Relaxed surfaces of Mo3C2 (C2/m)

Miller indices refer to the conventional cell with roughly a = 5.2 Å, b = 8.9 Å, c = 5.2 Å, beta = 109.5°. A slab's termination, or an adsorbate's site, needn't be the most stable one. Unless it was free, the lattice is the bulk crystal's, which may come from another functional.

A (131) slab (20 C and 30 Mo atoms), relaxed in LDA:
50
Lattice="6.656 0 0 2.6924 8.0058 0 0 0 23.0582" pbc="T T F"
C 5.703 7.003 7.14
C 5.743 0.379 7.241
C 4.33 3.01 7.171
C 2.987 5.648 7.172
Mo 3.733 0.965 7.44
Mo 4.969 5.04 7.438
Mo 3.707 7.582 7.447
Mo 6.271 2.326 7.456
Mo 2.406 3.701 7.453
Mo 7.704 6.435 7.463
Mo 5.823 0.295 9.435
C 3.762 0.998 9.397
Mo 1.669 1.582 9.438
C 6.336 2.336 9.417
Mo 4.353 3.104 9.408
C 2.274 3.686 9.397
Mo 6.839 4.389 9.414
Mo 3.116 5.693 9.437
C 7.693 6.343 9.43
Mo 5.619 6.991 9.397
Mo 3.682 1.009 11.525
C 1.672 1.669 11.529
Mo 6.319 2.329 11.533
Mo 2.344 3.675 11.529
C 7.023 4.312 11.506
Mo 5.007 5.038 11.495
C 3.018 5.672 11.529
Mo 3.693 7.669 11.529
Mo 7.686 6.305 11.563
C 5.67 7.031 11.552
C 3.665 1.002 13.641
Mo 1.675 1.756 13.62
Mo 4.178 3.043 13.623
C 5 5 13.628
Mo 2.92 5.651 13.622
Mo 5.854 6.955 13.644
Mo 5.647 0.234 13.65
C 6.238 2.34 13.661
Mo 7.074 4.353 13.661
C 3.763 7.657 13.661
Mo 3.73 1.012 15.602
Mo 6.267 2.373 15.618
Mo 2.33 3.762 15.611
Mo 4.989 4.908 15.595
Mo 7.724 6.304 15.62
Mo 3.631 7.643 15.606
C 4.258 2.959 15.817
C 5.67 0.328 15.887
C 6.99 4.341 15.919
C 3.05 5.696 15.887

A (10-1) slab (20 C and 30 Mo atoms), relaxed in LDA:
50
Lattice="5.9524 0 0 0 8.9155 0 0 0 23.0487" pbc="T T F"
C 2.978 1.482 7.148
C 5.942 4.458 7.12
C 2.978 7.434 7.148
C 2.924 4.458 7.21
Mo 1.558 0 7.425
Mo 4.417 0 7.421
Mo 1.493 3.015 7.418
Mo 4.41 3.024 7.431
Mo 1.493 5.901 7.418
Mo 4.41 5.891 7.431
C 1.473 0 9.388
C 4.456 0 9.374
Mo 2.913 1.535 9.39
Mo 0.057 1.56 9.422
C 4.44 3.041 9.397
Mo 0.093 4.458 9.392
Mo 2.85 4.458 9.442
C 4.44 5.875 9.397
Mo 0.057 7.355 9.422
Mo 2.913 7.38 9.39
Mo 1.521 0 11.517
Mo 4.412 0 11.532
C 5.943 1.42 11.524
Mo 1.477 2.975 11.533
Mo 4.456 2.975 11.515
C 2.967 4.458 11.524
C 5.943 4.458 11.524
Mo 1.477 5.941 11.533
Mo 4.456 5.941 11.515
C 5.943 7.495 11.524
Mo 5.877 1.56 13.627
Mo 3.083 4.458 13.606
Mo 5.877 7.355 13.627
C 1.478 0 13.675
C 4.46 0 13.661
Mo 3.02 1.535 13.658
C 1.493 3.041 13.652
Mo 5.84 4.458 13.657
C 1.493 5.875 13.652
Mo 3.02 7.38 13.658
Mo 1.516 0 15.627
Mo 4.376 0 15.623
Mo 1.523 3.024 15.618
Mo 4.44 3.015 15.631
Mo 1.523 5.891 15.618
Mo 4.44 5.901 15.631
C 3.009 4.458 15.839
C 2.956 1.482 15.9
C 5.944 4.458 15.929
C 2.956 7.434 15.9

A (20-1) slab (40 C and 60 Mo atoms), relaxed in LDA:
100
Lattice="6.656 0 0 1.37 13.2414 0 0 0 27.2945" pbc="T T F"
C 3.509 3.141 7.325
Mo 3.646 1.374 8.14
Mo 1.772 3.485 8.138
Mo 6.33 5.692 8.106
Mo 6.955 12.291 8.102
Mo 4.402 7.993 8.23
Mo 2.4 10.179 8.223
C 4.973 12.471 8.34
C 6.321 3.715 8.386
C 4.371 5.943 8.397
C 2.408 8.168 8.413
C 6.985 10.305 8.353
C 1.645 1.489 8.494
Mo 4.365 3.933 9.078
Mo 6.36 1.794 9.247
Mo 2.455 6.203 9.223
Mo 7.104 8.414 9.205
Mo 5.042 10.549 9.152
Mo 3.112 12.757 9.233
C 7.056 6.348 9.776
C 7.697 12.961 9.775
Mo 7.715 10.933 10.446
Mo 2.407 2.161 10.486
Mo 7.011 4.321 10.463
Mo 5.031 6.55 10.46
Mo 3.077 8.785 10.488
Mo 5.693 13.155 10.455
C 5.665 11.102 11.028
C 2.305 0.15 11.106
C 0.393 2.283 11.103
C 5.01 4.53 11.056
C 2.992 6.773 11.101
C 1.068 8.895 11.102
Mo 0.303 0.272 11.743
Mo 5.003 2.539 11.716
Mo 3.044 4.726 11.738
Mo 0.982 6.892 11.752
Mo 5.706 9.131 11.77
Mo 3.702 11.349 11.756
C 3.03 2.733 12.393
C 3.709 9.347 12.381
Mo 3.013 0.727 13.024
Mo 1.036 2.929 13.024
Mo 5.723 5.161 12.993
Mo 3.71 7.355 13.02
Mo 1.725 9.548 13.02
Mo 6.409 11.788 12.991
C 1.02 0.92 13.647
C 5.646 3.158 13.637
C 3.727 5.286 13.642
C 1.705 7.541 13.647
C 6.339 9.796 13.652
C 4.42 11.924 13.657
Mo 5.683 1.113 14.27
Mo 3.658 3.294 14.303
Mo 1.685 5.533 14.275
Mo 6.356 7.726 14.274
Mo 4.344 9.921 14.302
Mo 2.375 12.153 14.27
C 6.357 5.735 14.914
C 7.037 12.348 14.901
Mo 6.365 3.733 15.539
Mo 4.361 5.951 15.525
Mo 2.429 8.19 15.543
Mo 1.737 1.568 15.552
Mo 7.023 10.356 15.557
Mo 5.063 12.542 15.578
C 6.391 1.69 16.189
C 2.342 6.186 16.193
C 7.074 8.308 16.193
C 5.056 10.552 16.238
C 3.017 12.799 16.191
C 4.401 3.979 16.267
Mo 4.373 1.926 16.84
Mo 2.352 4.148 16.849
Mo 6.99 6.297 16.807
Mo 5.035 8.531 16.834
Mo 3.056 10.761 16.832
Mo 7.659 12.921 16.808
C 2.37 2.12 17.519
C 3.01 8.733 17.519
Mo 2.336 0.046 18.048
Mo 0.298 2.325 18.061
Mo 5.024 4.532 18.142
Mo 2.962 6.668 18.09
Mo 0.955 8.879 18.071
Mo 5.702 11.149 18.217
C 0.396 0.351 18.8
C 3.081 4.776 18.941
C 1.003 6.914 18.881
C 5.696 9.139 18.898
C 3.745 11.366 18.909
C 5.093 2.611 18.954
Mo 1.011 4.903 19.071
Mo 5.664 7.088 19.064
Mo 5.05 0.466 19.155
Mo 3.111 2.791 19.193
Mo 3.736 9.39 19.189
Mo 1.638 11.596 19.156
C 6.557 11.941 19.969

A (130) slab (40 C and 60 Mo atoms), relaxed in LDA:
100
Lattice="8.9333 0 0 -3.015 9.8949 0 0 0 27.2573" pbc="T T F"
C 3.668 9.409 7.369
Mo 5.28 0.637 8.138
Mo 8.094 0.637 8.15
Mo 2.239 0.76 8.107
Mo 0.712 5.659 8.131
Mo 3.71 5.531 8.236
C 3.734 2.097 8.323
Mo 6.645 5.541 8.25
C 0.741 2.046 8.393
C 6.671 2.094 8.407
C -0.798 6.948 8.42
C 2.239 6.94 8.389
C 5.176 6.902 8.379
Mo 3.698 8.233 9.058
Mo -0.74 3.266 9.197
Mo 2.239 3.319 9.175
Mo 5.174 3.305 9.163
Mo -2.271 8.194 9.194
Mo 0.722 8.243 9.185
C 0.735 4.697 9.802
C -0.782 9.633 9.752
Mo 0.719 1.083 10.48
Mo 3.714 1.12 10.458
Mo 6.669 1.08 10.458
Mo -0.798 6.023 10.486
Mo 5.169 6.04 10.488
Mo 2.222 6.076 10.468
C 2.19 2.477 11.028
C 0.679 7.422 11.036
C 5.216 2.504 11.072
C 8.181 2.46 11.088
C -2.258 7.424 11.088
C 3.714 7.423 11.117
Mo 0.732 3.844 11.708
Mo 3.705 3.818 11.725
Mo 6.71 3.858 11.747
Mo -0.77 8.786 11.692
Mo 2.211 8.77 11.685
Mo 5.183 8.797 11.725
C 6.69 0.226 12.355
C 5.185 5.163 12.372
Mo 5.197 1.54 13.024
Mo 2.208 1.558 12.995
Mo 8.157 1.561 13.044
Mo 0.699 6.51 13.012
Mo 3.681 6.479 13.039
Mo 6.654 6.508 13.032
C 3.707 2.926 13.629
C 6.656 2.92 13.595
C 2.199 7.873 13.629
C 5.152 7.871 13.599
C 0.758 2.932 13.662
C -0.753 7.875 13.658
Mo -0.743 4.291 14.214
Mo 2.217 4.311 14.233
Mo -2.255 9.239 14.225
Mo 3.7 9.236 14.245
Mo 0.718 9.267 14.218
Mo 5.206 4.293 14.262
C 2.229 0.688 14.885
C 0.724 5.625 14.902
Mo 0.704 1.993 15.51
Mo 3.709 2.033 15.533
Mo 6.682 2.007 15.549
Mo -0.784 6.949 15.532
Mo 2.188 6.977 15.572
Mo 5.169 6.96 15.565
C 0.685 8.323 16.141
C 2.198 3.347 16.185
C -0.767 3.391 16.169
C 5.224 3.374 16.229
C -2.277 8.322 16.169
C 3.72 8.324 16.221
Mo 3.7 4.732 16.8
Mo 0.745 4.771 16.8
Mo 6.695 4.768 16.778
Mo -0.77 9.706 16.769
Mo 2.177 9.671 16.789
Mo 5.197 9.723 16.772
C 6.679 1.154 17.455
C 5.181 6.113 17.505
Mo 2.24 2.546 18.094
Mo 5.175 2.532 18.082
Mo -0.78 2.585 18.06
Mo 3.677 7.504 18.073
Mo -2.263 7.552 18.063
Mo 0.701 7.514 18.199
C 5.197 8.798 18.837
C 0.743 3.757 18.85
C 3.68 3.754 18.934
C 6.673 3.805 18.865
C -0.777 8.844 18.878
C 2.16 8.806 18.869
Mo 0.769 0.311 19.007
Mo 3.704 0.321 19.021
Mo 6.702 0.193 19.127
Mo -0.68 5.214 19.108
Mo 2.134 5.214 19.12
Mo 5.175 5.091 19.151
C 0.731 6.337 19.888
